Relaxed structures from a DFT study of interstitial H in amorphous In-Ga-Sn oxide (In:Ga:Sn = 4:1:1)

They can include metastable forms and reference structures, such as a clean host or a free molecule. Learned potentials proposed many of the starting structures, and made any amorphous part.

A periodic cell (Ga10HIn40O95Sn10, charge +1), relaxed in r2SCAN:
156
Lattice="12.5766 0 0 0 12.5766 0 0 0 12.5766" pbc="T T T"
O 0.828 5.553 0.031
O 3.443 4.121 0.211
Sn 1.144 0.458 0.637
O 0.92 2.716 0.714
O 10.809 10.033 0.722
In 10.248 5.441 0.777
O 8.74 7.247 0.801
O 10.446 3.353 1.094
Ga 4.581 7.558 1.114
O 11.736 0.729 1.249
O 8.311 1.588 1.24
O 7.317 4.612 1.226
Ga 0.798 7.144 1.201
O 6.304 8.312 1.226
O 3.009 0.747 1.253
O 5.37 1.922 1.273
O 11.511 6.99 1.284
In 2.233 9.876 1.287
In 5.275 4.022 1.47
Sn 1.859 4.357 1.529
O 5.449 11.367 1.516
In 10.119 8.447 1.854
Sn 7.648 12.281 1.913
O 1.086 11.454 2.048
O 2.267 6.269 2.06
O 5.119 6.109 2.162
In 11.369 11.372 2.19
In 7.376 6.546 2.266
O 3.894 8.939 2.273
O 7.844 10.296 2.339
In 11.893 2.531 2.447
O 0.895 8.612 2.37
Ga 5.998 9.792 2.378
In 8.584 3.233 2.543
In 4.534 0.499 2.682
O 3.391 3.754 2.741
O 9.342 5.2 2.73
O 9.449 12.203 2.902
O 0.293 4.4 2.954
O 8.799 7.916 3.417
O 6.542 0.312 3.497
O 0.891 1.602 3.528
O 10.871 9.591 3.518
In 3.606 6.35 3.718
O 6.879 3.204 3.816
O 10.164 2.319 3.87
O 3.468 11.834 4.098
In 1.308 12.107 4.096
O 5.888 9.628 4.217
In 8.798 9.94 4.23
O 11.8 12.021 4.152
In 0.052 8.604 4.252
O 7.023 6.364 4.371
Ga 3.496 3.383 4.541
In 9.55 6.202 4.47
In 3.775 9.744 4.51
O 11.612 6.698 4.578
Sn 10.106 0.368 4.677
O 4.248 1.728 4.774
O 4.576 4.85 4.88
Sn 0.36 5.224 4.873
O 1.863 6.537 4.917
O 1.629 9.977 4.86
Sn 6.584 4.62 5.221
O 4.182 7.759 5.156
In 6.493 1.489 5.264
O 1.877 3.814 5.349
In 0.51 2.281 5.448
O 8.725 4.468 5.708
In 6.178 7.912 5.663
O 9.187 11.43 5.684
O 11.568 3.912 5.759
O 8.64 1.434 5.874
O 8.072 8.877 5.941
Ga 9.861 2.959 5.981
O 1.459 0.439 6.092
O 11.3 1.305 6.137
H 8.765 8.016 6.054
In 3.661 0.154 6.227
O 9.44 6.987 6.349
O 0.101 8.501 6.369
O 6.22 3.187 6.574
O 3.436 10.631 6.687
O 5.723 0.189 6.787
O 6.446 5.823 6.982
In 2.492 6.264 6.974
Sn 1.602 9.664 6.974
O 0.403 5.702 7.087
In 11.356 7.239 7.189
O 0.132 10.945 7.382
In 8.634 12.5 7.514
Sn 12.511 0.428 7.595
O 3.499 4.549 7.553
O 2.792 8.183 7.578
In 8.56 5.519 7.675
O 6.059 8.67 7.734
O 0.614 2.483 7.799
O 9.87 3.144 7.975
In 8.182 9.145 8.036
O 10.321 8.922 8.087
In 11.83 4.16 8.154
Sn 5.513 4.299 8.156
O 10.64 12.292 8.188
O 3.17 0.707 8.285
In 4.354 9.747 8.359
Ga 11.165 10.489 8.359
In 2.729 2.769 8.458
O 10.508 5.859 8.539
O 7.591 1.179 8.817
In 5.447 0.691 8.903
O 8.191 10.97 8.909
O 4.836 2.67 9.02
O 8.117 7.251 8.973
O 7.489 4.296 9.106
Ga 8.507 2.707 9.235
O 0.54 0.14 9.431
O 2.129 9.953 9.431
O 5.012 5.593 9.608
In 6.085 7.346 9.596
O 4.629 11.413 9.638
O 4.515 8.56 10.02
In 2.438 11.983 10.008
O 12.456 4.526 10.115
O 11.384 10.562 10.15
O 2.062 6.723 10.171
In 9.844 7.076 10.261
O 2.538 3.541 10.382
O 11.831 7.509 10.713
Ga 11.764 12.358 10.744
Ga 0.44 6.114 10.841
Sn 2.755 8.567 10.904
O 11.669 1.693 11.039
In 3.521 5.326 11.019
In 8.644 10.898 11.027
O 8.529 2.631 11.116
In 0.714 2.892 11.132
O 5.2 0.733 11.215
O 9.23 8.836 11.264
O 2.12 1.051 11.392
O 9.502 5.364 11.42
O 6.815 9.761 11.379
In 7.482 4.763 11.504
O 6.794 6.764 11.471
O 9.999 12.374 11.466
In 11.952 9.404 11.709
O 5.818 3.556 11.811
In 5.331 11.178 11.841
O 0.463 11.57 11.954
O 3.351 10.267 12.076
In 6.849 1.698 12.151
In 3.829 2.039 12.185
O 3.709 7.173 12.185
Ga 7.609 8.262 12.212
In 10.064 1.685 12.383
O 1.235 8.555 12.365
O 7.401 12.167 12.438

A periodic cell (Ga10HIn40O95Sn10, charge +1), relaxed in HSE06:
156
Lattice="12.5766 0 0 0 12.5766 0 0 0 12.5766" pbc="T T T"
O 0.834 5.547 0.037
O 3.439 4.098 0.186
Sn 1.146 0.453 0.633
O 0.942 2.714 0.71
O 10.842 10.013 0.715
In 10.228 5.433 0.787
O 8.712 7.27 0.805
O 10.454 3.352 1.087
Ga 4.573 7.58 1.14
O 11.76 0.73 1.249
O 8.306 1.625 1.241
O 7.296 4.641 1.249
Ga 0.784 7.123 1.204
O 6.294 8.33 1.247
O 2.999 0.726 1.278
O 5.355 1.94 1.286
O 11.492 6.968 1.289
In 2.222 9.854 1.316
In 5.263 4.045 1.445
Sn 1.866 4.352 1.525
O 5.465 11.379 1.546
In 10.113 8.441 1.831
Sn 7.664 12.313 1.93
O 1.083 11.443 2.038
O 2.25 6.252 2.083
O 5.104 6.12 2.172
In 11.359 11.38 2.168
In 7.366 6.559 2.279
O 3.855 8.918 2.314
In 11.893 2.529 2.439
O 0.869 8.589 2.363
Ga 6.044 9.815 2.389
O 7.868 10.334 2.382
In 8.581 3.238 2.556
In 4.542 0.505 2.699
O 3.393 3.742 2.716
O 9.333 5.194 2.731
O 9.475 12.262 2.866
O 0.309 4.375 2.952
O 8.812 7.905 3.414
O 6.552 0.345 3.495
O 0.862 1.593 3.538
O 10.847 9.593 3.489
In 3.604 6.358 3.732
O 10.174 2.322 3.871
O 6.915 3.208 3.854
O 3.454 11.832 4.098
O 11.794 11.998 4.135
In 1.297 12.117 4.068
In 12.575 8.59 4.207
O 5.888 9.626 4.216
In 8.816 9.916 4.246
O 7.007 6.378 4.381
Ga 3.497 3.379 4.517
In 9.56 6.195 4.463
O 11.622 6.66 4.53
In 3.785 9.745 4.472
Sn 10.119 0.373 4.662
O 4.242 1.722 4.753
O 1.625 9.955 4.795
O 4.581 4.841 4.852
Sn 0.365 5.203 4.859
O 1.875 6.494 4.947
Sn 6.58 4.634 5.224
O 4.178 7.777 5.155
In 6.498 1.501 5.273
O 1.875 3.791 5.331
In 0.506 2.273 5.454
O 9.182 11.443 5.649
O 8.729 4.479 5.721
In 6.166 7.93 5.673
O 11.582 3.901 5.753
O 8.658 1.43 5.873
Ga 9.863 2.962 5.983
O 8.077 8.864 5.954
O 1.448 0.417 6.077
O 11.313 1.282 6.131
H 8.767 8.006 6.06
In 3.65 0.141 6.212
O 9.457 6.987 6.333
O 0.03 8.523 6.299
O 6.207 3.202 6.563
O 3.413 10.612 6.68
O 5.69 0.213 6.769
Sn 1.583 9.641 6.84
O 6.438 5.82 6.989
In 2.459 6.253 6.997
O 0.377 5.71 7.095
In 11.35 7.241 7.195
O 0.2 10.917 7.439
In 8.681 12.496 7.508
Sn 12.53 0.411 7.582
O 3.495 4.561 7.56
O 2.693 8.187 7.584
In 8.556 5.534 7.666
O 6.037 8.692 7.731
O 0.613 2.478 7.785
O 9.888 3.131 7.975
In 8.178 9.152 8.041
O 10.331 8.92 8.091
O 10.676 12.254 8.149
In 11.827 4.16 8.163
Sn 5.513 4.291 8.152
O 3.153 0.72 8.259
In 4.296 9.745 8.386
Ga 11.205 10.466 8.374
In 2.727 2.775 8.452
O 10.495 5.865 8.54
O 7.598 1.175 8.774
In 5.452 0.69 8.881
O 8.223 10.971 8.902
O 4.835 2.659 8.998
O 8.115 7.261 8.955
O 7.493 4.293 9.079
Ga 8.5 2.706 9.22
O 0.534 0.156 9.425
O 5.019 5.566 9.615
In 6.078 7.321 9.555
O 2.192 9.967 9.561
O 4.63 11.436 9.626
O 4.518 8.523 10
In 2.441 12.015 9.968
O 12.441 4.533 10.123
O 2.069 6.734 10.211
O 11.403 10.564 10.162
O 2.499 3.567 10.345
In 9.837 7.082 10.266
O 11.816 7.506 10.746
Ga 0.439 6.121 10.848
Ga 11.773 12.363 10.754
In 3.509 5.322 11.009
Sn 2.799 8.567 10.96
In 8.641 10.908 11.03
O 11.691 1.691 11.072
O 8.527 2.617 11.098
In 0.716 2.907 11.142
O 5.207 0.73 11.246
O 9.19 8.839 11.235
O 2.138 1.043 11.4
O 9.477 5.385 11.439
O 6.8 6.782 11.435
O 6.818 9.812 11.426
O 9.997 12.384 11.45
In 7.475 4.786 11.514
In 12.002 9.416 11.705
O 5.853 3.564 11.827
In 5.329 11.198 11.879
O 0.465 11.58 11.962
In 6.851 1.71 12.164
In 3.825 1.995 12.245
O 3.733 7.154 12.204
Ga 7.59 8.273 12.198
O 3.432 10.189 12.177
In 10.056 1.698 12.368
O 1.248 8.549 12.382
O 7.422 12.196 12.476

A periodic cell (Ga10HIn40O95Sn10, charge +1), relaxed in r2SCAN:
156
Lattice="12.5766 0 0 0 12.5766 0 0 0 12.5766" pbc="T T T"
O 3.452 4.163 0.091
O 0.846 5.57 0.064
O 0.965 2.667 0.719
Sn 1.219 0.529 0.763
O 10.751 10.024 0.805
In 10.29 5.453 0.86
O 8.765 7.205 0.869
O 10.434 3.344 1.131
Ga 4.551 7.554 1.117
Ga 0.874 7.214 1.224
O 6.309 8.26 1.23
In 2.246 10.08 1.233
O 3.021 12.471 1.247
O 11.719 0.742 1.256
O 8.362 1.48 1.294
O 7.303 4.518 1.272
O 11.559 7.052 1.276
O 5.459 1.844 1.435
In 5.211 3.934 1.413
Sn 1.875 4.355 1.469
O 5.634 11.388 1.515
Sn 7.742 12.102 1.825
O 2.321 6.245 2.049
In 10.116 8.422 1.962
O 5.109 6.067 2.119
O 0.895 11.408 2.115
O 3.912 9.037 2.152
In 11.348 11.368 2.243
In 7.365 6.476 2.294
O 1.026 8.621 2.437
Ga 5.974 9.738 2.37
O 7.862 10.185 2.401
In 11.899 2.514 2.468
In 4.462 0.401 2.614
In 8.637 3.225 2.574
O 3.365 3.64 2.66
O 9.35 5.215 2.821
H 6.632 1.372 3.03
O 0.318 4.372 2.959
O 9.425 12.103 2.992
O 6.675 0.474 3.434
O 0.964 1.546 3.471
O 8.767 7.897 3.47
O 10.928 9.538 3.608
In 3.639 6.266 3.717
O 10.192 2.275 3.887
O 6.989 3.101 3.951
O 3.46 11.793 4.109
In 1.288 12.018 4.127
O 5.741 9.649 4.172
O 11.794 12.062 4.187
In 0.121 8.538 4.306
In 8.88 9.906 4.325
O 6.991 6.309 4.4
Ga 3.49 3.273 4.469
In 3.691 9.667 4.506
In 9.456 6.265 4.607
Sn 10.114 0.361 4.735
O 4.332 1.658 4.704
O 11.585 6.654 4.703
O 4.594 4.723 4.802
Sn 0.353 5.155 4.907
O 1.868 6.455 4.885
O 1.619 9.96 4.941
O 4.192 7.675 5.149
Sn 6.573 4.573 5.291
In 6.536 1.478 5.441
In 0.487 2.189 5.412
O 1.907 3.693 5.362
In 6.195 7.964 5.64
O 11.578 3.837 5.769
O 8.725 4.442 5.784
O 9.352 11.409 5.791
O 8.662 1.401 5.939
O 7.783 9.222 5.885
O 1.449 0.394 6.098
Ga 9.863 2.931 6.06
In 3.689 0.099 6.164
O 11.307 1.264 6.217
O 0.233 8.387 6.443
O 9.355 7.061 6.492
O 6.152 3.151 6.682
O 3.451 10.605 6.714
O 5.777 0.074 6.772
In 2.507 6.299 6.941
O 6.459 5.755 7.031
O 0.456 5.606 7.089
Sn 1.628 9.652 7.122
In 11.363 7.176 7.157
O 0.105 10.909 7.398
O 3.58 4.611 7.551
O 2.882 8.167 7.599
In 8.726 12.38 7.59
Sn 12.562 0.382 7.65
In 8.573 5.494 7.725
O 0.613 2.454 7.809
O 6.095 8.562 7.802
In 8.37 8.915 7.796
O 9.879 3.086 8.032
O 3.338 0.887 8.084
In 2.704 2.839 8.231
In 11.843 4.105 8.19
O 10.468 8.823 8.23
Sn 5.543 4.326 8.262
In 4.445 9.733 8.344
O 10.722 12.276 8.378
Ga 11.21 10.441 8.483
O 10.554 5.785 8.553
In 5.448 0.665 8.838
O 7.618 1.093 8.81
O 8.374 10.74 8.858
O 8.141 7.196 9.044
O 4.887 2.695 9.224
O 7.518 4.241 9.181
Ga 8.515 2.627 9.279
O 2.059 9.932 9.383
O 0.691 0.172 9.474
O 4.578 11.425 9.624
O 5.064 5.615 9.713
In 6.122 7.421 9.683
O 4.463 8.559 10.035
O 2.552 3.627 10.209
O 12.476 4.412 10.164
O 1.973 6.746 10.153
O 11.646 10.498 10.241
In 9.841 6.99 10.262
In 2.385 11.835 10.374
O 11.802 7.379 10.748
Ga 11.846 12.326 10.771
Ga 0.409 6.012 10.865
Sn 2.67 8.59 10.867
O 11.69 1.655 11.022
In 3.454 5.484 10.995
In 8.691 10.824 10.959
In 0.817 2.741 11.053
O 5.341 0.71 11.161
O 8.536 2.557 11.167
In 4.064 2.426 11.286
O 9.351 8.792 11.349
O 6.848 9.668 11.353
O 2.352 1.183 11.461
In 7.538 4.715 11.534
O 9.544 5.318 11.495
O 6.846 6.719 11.523
O 10.078 12.278 11.489
In 11.722 9.185 11.787
In 5.378 11.16 11.772
O 5.87 3.475 11.855
O 3.322 10.348 11.929
O 0.689 11.737 11.955
O 3.638 7.25 12.193
In 6.878 1.613 12.272
Ga 7.657 8.217 12.274
In 10.115 1.629 12.398
O 1.19 8.64 12.379
O 7.492 12.073 12.366

A periodic cell (Ga10HIn40O95Sn10, charge +1), relaxed in HSE06:
156
Lattice="12.5766 0 0 0 12.5766 0 0 0 12.5766" pbc="T T T"
O 3.456 4.165 0.095
O 0.85 5.564 0.07
O 0.983 2.677 0.707
Sn 1.226 0.552 0.76
O 10.791 10.003 0.803
In 10.242 5.443 0.866
O 8.72 7.228 0.87
O 10.441 3.349 1.13
Ga 0.838 7.176 1.226
Ga 4.534 7.579 1.157
O 6.287 8.286 1.248
In 2.189 10.017 1.23
O 3.027 0.057 1.273
O 11.75 0.745 1.254
O 8.383 1.518 1.293
O 7.279 4.549 1.272
O 11.517 7.025 1.259
In 5.206 3.941 1.417
O 5.532 1.873 1.506
Sn 1.882 4.349 1.475
O 5.644 11.412 1.538
Sn 7.771 12.142 1.848
In 10.099 8.42 1.941
O 5.093 6.083 2.136
O 2.291 6.23 2.08
O 0.927 11.406 2.098
O 3.854 9.043 2.179
In 11.367 11.37 2.223
In 7.349 6.483 2.312
O 0.966 8.593 2.419
Ga 6.027 9.773 2.377
O 7.889 10.231 2.439
In 11.893 2.514 2.466
In 4.469 0.431 2.635
In 8.628 3.222 2.583
O 3.369 3.649 2.662
O 9.32 5.207 2.818
O 9.475 12.159 2.944
H 6.604 1.376 2.991
O 0.335 4.343 2.962
O 6.714 0.503 3.436
O 0.924 1.537 3.487
O 8.774 7.882 3.461
O 10.896 9.534 3.584
In 3.632 6.25 3.735
O 10.204 2.271 3.886
O 7.015 3.122 3.979
O 3.453 11.788 4.108
In 1.29 12.03 4.109
O 5.753 9.661 4.165
O 11.799 12.015 4.179
In 0.065 8.53 4.272
In 8.885 9.877 4.343
O 6.978 6.322 4.419
In 3.696 9.664 4.426
Ga 3.496 3.268 4.469
In 9.476 6.257 4.594
O 11.605 6.617 4.621
Sn 10.138 0.358 4.716
O 4.334 1.648 4.677
O 4.6 4.715 4.803
Sn 0.354 5.136 4.895
O 1.89 6.395 4.931
O 1.621 9.931 4.885
O 4.193 7.705 5.104
Sn 6.573 4.587 5.301
In 6.561 1.492 5.439
In 0.489 2.18 5.423
O 1.907 3.67 5.359
In 6.172 7.996 5.641
O 9.315 11.428 5.747
O 11.59 3.821 5.764
O 8.726 4.444 5.797
O 8.687 1.4 5.933
O 7.816 9.163 5.9
In 3.703 0.08 6.146
O 1.449 0.376 6.089
Ga 9.864 2.933 6.061
O 11.328 1.232 6.208
O 0.166 8.399 6.382
O 9.41 7.025 6.473
O 5.777 0.092 6.748
O 6.142 3.158 6.671
O 3.437 10.588 6.713
In 2.469 6.257 6.979
Sn 1.625 9.622 6.99
O 0.418 5.61 7.102
O 6.452 5.74 7.054
In 11.361 7.174 7.191
O 0.168 10.881 7.431
Sn 0.009 0.36 7.638
O 3.572 4.596 7.569
O 2.805 8.145 7.588
In 8.763 12.386 7.582
In 8.571 5.509 7.712
O 0.613 2.445 7.813
O 6.046 8.592 7.793
In 8.353 8.957 7.826
O 3.367 0.917 8.028
O 9.895 3.069 8.033
In 2.695 2.829 8.238
In 11.831 4.096 8.202
O 10.46 8.839 8.215
Sn 5.544 4.302 8.262
O 10.751 12.236 8.333
In 4.369 9.736 8.389
Ga 11.261 10.421 8.493
O 10.534 5.779 8.575
In 5.453 0.654 8.817
O 7.627 1.095 8.774
O 8.366 10.77 8.87
O 8.136 7.218 9.014
O 4.912 2.674 9.231
O 7.521 4.243 9.169
Ga 8.509 2.628 9.274
O 0.689 0.154 9.463
O 2.125 9.92 9.451
In 6.099 7.384 9.612
O 4.572 11.447 9.638
O 5.059 5.584 9.716
O 4.472 8.529 10.045
O 2.569 3.624 10.209
O 12.501 4.409 10.157
O 1.984 6.745 10.194
In 9.805 6.978 10.274
O 11.672 10.494 10.253
In 2.37 11.818 10.4
O 11.772 7.353 10.752
Ga 11.863 12.33 10.78
Ga 0.409 6.012 10.873
Sn 2.693 8.586 10.905
O 11.718 1.655 11.047
In 3.461 5.486 11.014
In 8.684 10.845 10.974
In 0.834 2.748 11.06
O 5.362 0.711 11.197
O 8.534 2.548 11.158
In 4.074 2.416 11.268
O 9.331 8.798 11.333
O 2.364 1.187 11.422
O 6.855 9.737 11.415
In 7.501 4.732 11.537
O 9.496 5.327 11.513
O 6.85 6.746 11.465
O 10.088 12.289 11.468
In 11.709 9.158 11.767
In 5.369 11.192 11.812
O 5.866 3.469 11.865
O 3.336 10.339 11.993
O 0.71 11.762 11.96
O 3.644 7.251 12.222
In 6.888 1.628 12.296
Ga 7.625 8.232 12.259
In 10.119 1.641 12.385
O 1.175 8.62 12.373
O 7.529 12.108 12.414

A periodic cell (Ga10HIn40O95Sn10, charge -1), relaxed in r2SCAN:
156
Lattice="12.5766 0 0 0 12.5766 0 0 0 12.5766" pbc="T T T"
O 0.85 5.535 0.016
O 3.473 4.118 0.155
H 8.404 9.73 0.551
Sn 1.171 0.556 0.694
O 0.902 2.732 0.694
In 10.207 5.43 0.815
O 8.829 7.155 0.844
O 11.001 9.965 0.774
O 10.428 3.34 1.107
Ga 4.581 7.584 1.07
O 8.327 1.561 1.249
O 11.529 6.974 1.249
Ga 0.804 7.153 1.179
In 2.156 9.893 1.21
O 11.742 0.746 1.268
O 3.036 0.814 1.285
O 5.414 1.926 1.264
O 7.341 4.63 1.257
O 6.284 8.354 1.283
In 5.302 4.03 1.459
Sn 1.869 4.367 1.474
O 5.397 11.364 1.457
In 10.153 8.437 1.885
Sn 7.653 12.257 1.932
O 2.29 6.273 2.004
O 1.111 11.494 2.047
O 5.113 6.118 2.119
O 3.808 8.934 2.179
In 11.406 11.368 2.189
In 7.365 6.579 2.26
O 0.893 8.603 2.38
Ga 5.876 9.821 2.424
In 11.885 2.562 2.467
In 8.589 3.248 2.557
O 7.667 10.387 2.643
In 4.546 0.493 2.691
O 3.389 3.752 2.688
O 9.381 5.195 2.831
O 0.304 4.421 2.946
O 9.478 12.181 2.89
O 8.77 7.954 3.398
O 6.536 0.361 3.481
O 0.902 1.625 3.523
O 10.899 9.569 3.564
In 3.61 6.357 3.67
O 6.885 3.214 3.834
O 10.167 2.312 3.872
O 3.453 11.838 4.11
O 11.824 12.04 4.12
In 1.314 12.108 4.11
O 5.602 9.576 4.215
In 0.09 8.577 4.294
In 8.859 9.925 4.323
O 6.992 6.379 4.366
Ga 3.484 3.373 4.485
In 9.427 6.305 4.559
In 3.607 9.693 4.601
Sn 10.14 0.37 4.672
O 4.262 1.736 4.718
O 11.549 6.7 4.689
O 4.56 4.838 4.824
O 1.809 6.56 4.801
Sn 0.334 5.215 4.88
O 1.56 10.02 4.911
Sn 6.557 4.63 5.233
In 6.501 1.507 5.276
O 1.896 3.81 5.344
O 4.118 7.642 5.265
In 0.526 2.267 5.468
O 8.714 4.466 5.731
In 6.152 7.961 5.684
O 11.567 3.883 5.756
O 9.385 11.434 5.766
O 8.637 1.417 5.862
O 7.742 9.248 5.876
Ga 9.85 2.946 5.991
O 1.443 0.421 6.096
O 11.314 1.288 6.141
In 3.676 0.164 6.184
O 9.329 7.096 6.444
O 0.218 8.424 6.409
O 6.174 3.204 6.597
O 3.359 10.665 6.729
O 5.75 0.18 6.768
In 2.558 6.377 6.839
O 0.467 5.666 7.037
O 6.455 5.832 6.963
In 11.354 7.198 7.106
Sn 1.523 9.713 7.182
O 12.546 10.95 7.368
In 8.674 12.464 7.524
Sn 12.53 0.417 7.631
O 3.568 4.712 7.593
O 2.811 8.238 7.607
In 8.556 5.517 7.666
O 0.633 2.485 7.784
O 6.093 8.648 7.832
In 8.382 8.907 7.769
O 9.88 3.073 7.966
O 3.276 0.895 8.119
In 11.849 4.128 8.117
Sn 5.562 4.402 8.212
O 10.481 8.83 8.152
In 4.401 9.773 8.318
In 2.778 2.885 8.377
Ga 10.964 10.552 8.449
O 10.673 12.443 8.355
O 10.537 5.783 8.466
O 7.58 1.102 8.823
O 8.668 10.754 8.805
In 5.367 0.773 8.866
O 8.131 7.194 9.015
O 4.874 2.795 9.115
O 7.544 4.259 9.112
Ga 8.525 2.643 9.228
O 0.664 0.174 9.444
O 1.969 9.918 9.405
O 4.513 11.463 9.617
O 5.227 5.694 9.736
In 6.179 7.615 9.803
O 4.415 8.617 10.006
O 12.387 4.427 10.117
O 2.068 6.672 10.135
O 11.605 10.557 10.149
In 9.87 6.946 10.202
O 2.482 3.679 10.269
In 2.353 11.827 10.319
O 11.867 7.337 10.625
Ga 0.483 5.978 10.802
Sn 2.658 8.525 10.847
Ga 11.833 12.335 10.753
In 0.77 2.813 11.049
In 3.592 5.342 10.96
In 8.686 10.821 11.012
O 11.696 1.643 11.055
O 8.585 2.527 11.096
O 6.811 9.689 11.075
O 5.266 0.732 11.189
O 9.494 8.782 11.177
O 2.212 1.156 11.402
O 9.494 5.288 11.42
In 7.448 4.859 11.467
O 10.071 12.265 11.534
O 6.915 6.911 11.612
In 11.714 9.164 11.614
O 5.888 3.561 11.831
In 5.377 11.147 11.761
O 0.654 11.697 11.94
O 3.272 10.351 11.965
In 6.912 1.678 12.138
O 3.709 7.193 12.14
In 3.921 2.037 12.202
O 1.171 8.555 12.321
In 10.096 1.632 12.397
Ga 7.789 8.43 12.36
O 7.409 12.102 12.434

A periodic cell (Ga10HIn40O95Sn10, charge -1), relaxed in HSE06:
156
Lattice="12.5766 0 0 0 12.5766 0 0 0 12.5766" pbc="T T T"
O 0.805 5.543 0.038
O 3.458 4.114 0.16
Sn 1.178 0.576 0.702
O 0.927 2.741 0.691
H 8.472 9.596 0.678
In 10.204 5.452 0.841
O 8.745 7.088 0.834
O 11.019 10.012 0.75
O 10.45 3.361 1.095
Ga 4.53 7.631 1.131
O 11.454 7.068 1.167
Ga 0.749 7.162 1.183
In 2.097 9.903 1.191
O 3.031 0.821 1.313
O 11.761 0.762 1.257
O 8.342 1.642 1.25
O 5.399 1.958 1.281
O 7.293 4.647 1.318
O 6.253 8.372 1.292
In 5.269 4.055 1.456
Sn 1.853 4.382 1.482
O 5.399 11.364 1.469
In 9.998 8.524 1.775
O 2.226 6.277 2.042
O 1.102 11.509 2.045
Sn 7.729 12.344 1.958
O 5.074 6.144 2.136
O 3.706 8.951 2.207
In 11.404 11.392 2.182
In 7.317 6.587 2.292
O 0.842 8.614 2.362
Ga 6.017 9.876 2.406
In 11.868 2.565 2.465
In 8.592 3.268 2.587
In 4.566 0.488 2.69
O 3.373 3.799 2.703
O 7.767 10.469 2.651
O 9.402 5.179 2.838
O 0.302 4.399 2.948
O 9.542 12.303 2.866
O 8.736 7.95 3.37
O 6.558 0.39 3.467
O 0.853 1.609 3.531
O 10.819 9.578 3.5
In 3.585 6.306 3.696
O 10.19 2.321 3.902
O 6.931 3.204 3.889
O 3.445 11.826 4.085
O 11.832 11.979 4.139
In 1.315 12.121 4.092
In 12.555 8.594 4.22
O 5.666 9.61 4.165
O 6.983 6.376 4.392
In 3.639 9.669 4.396
In 8.855 9.896 4.359
Ga 3.487 3.355 4.492
In 9.447 6.321 4.527
O 11.574 6.671 4.581
Sn 10.176 0.371 4.69
O 4.264 1.716 4.691
O 4.574 4.811 4.831
O 1.585 9.965 4.83
Sn 0.325 5.2 4.87
O 1.845 6.474 4.883
O 4.133 7.7 5.157
In 6.528 1.504 5.287
O 1.886 3.782 5.337
Sn 6.563 4.63 5.253
In 0.523 2.257 5.474
O 8.713 4.476 5.747
In 6.121 7.997 5.672
O 9.354 11.446 5.735
O 11.582 3.868 5.766
O 8.675 1.411 5.876
O 7.768 9.182 5.901
Ga 9.842 2.962 5.992
O 1.465 0.414 6.075
In 3.698 0.121 6.157
O 11.358 1.245 6.161
O 0.096 8.472 6.315
O 9.396 7.07 6.406
O 6.175 3.196 6.594
O 5.748 0.183 6.739
O 3.392 10.616 6.696
In 2.495 6.279 6.914
Sn 1.58 9.649 6.93
O 6.438 5.81 6.989
O 0.407 5.678 7.061
In 11.339 7.211 7.147
O 0.151 10.928 7.397
In 8.734 12.456 7.547
Sn 0.019 0.404 7.629
O 3.563 4.648 7.595
In 8.547 5.563 7.642
O 2.73 8.175 7.574
O 0.641 2.469 7.799
O 6.02 8.657 7.81
In 8.327 9.016 7.829
O 9.908 3.053 7.971
O 3.304 0.882 8.071
In 11.831 4.119 8.135
O 10.442 8.898 8.115
Sn 5.57 4.351 8.213
O 10.738 12.312 8.296
In 2.795 2.836 8.403
In 4.316 9.774 8.381
Ga 11.203 10.489 8.43
O 10.509 5.79 8.493
In 5.388 0.74 8.839
O 7.596 1.13 8.772
O 8.424 10.83 8.849
O 8.134 7.247 8.974
O 4.899 2.749 9.119
O 7.552 4.282 9.089
Ga 8.515 2.668 9.216
O 0.675 0.151 9.453
O 2.097 9.888 9.468
O 4.527 11.481 9.643
O 5.169 5.645 9.709
In 6.138 7.512 9.689
O 4.453 8.579 10.034
O 12.413 4.426 10.113
O 2.067 6.669 10.184
In 9.823 6.938 10.223
O 11.665 10.528 10.177
O 2.491 3.663 10.269
In 2.35 11.791 10.358
O 11.831 7.33 10.604
Ga 0.463 5.989 10.816
Ga 11.856 12.322 10.775
Sn 2.695 8.519 10.89
In 3.572 5.336 10.979
In 8.675 10.86 10.997
O 11.73 1.637 11.07
O 8.584 2.516 11.083
In 0.786 2.818 11.06
O 5.29 0.732 11.24
O 9.466 8.794 11.181
O 6.836 9.77 11.211
O 2.228 1.148 11.413
O 9.483 5.29 11.444
In 7.456 4.882 11.535
O 6.915 6.921 11.516
O 10.077 12.29 11.487
In 11.699 9.125 11.631
In 5.377 11.178 11.817
O 5.912 3.588 11.853
O 3.294 10.336 12.016
O 0.682 11.713 11.959
In 6.917 1.705 12.159
In 3.919 2.014 12.238
O 3.706 7.19 12.183
Ga 7.745 8.416 12.334
O 1.162 8.546 12.317
In 10.107 1.664 12.37
O 7.466 12.155 12.51
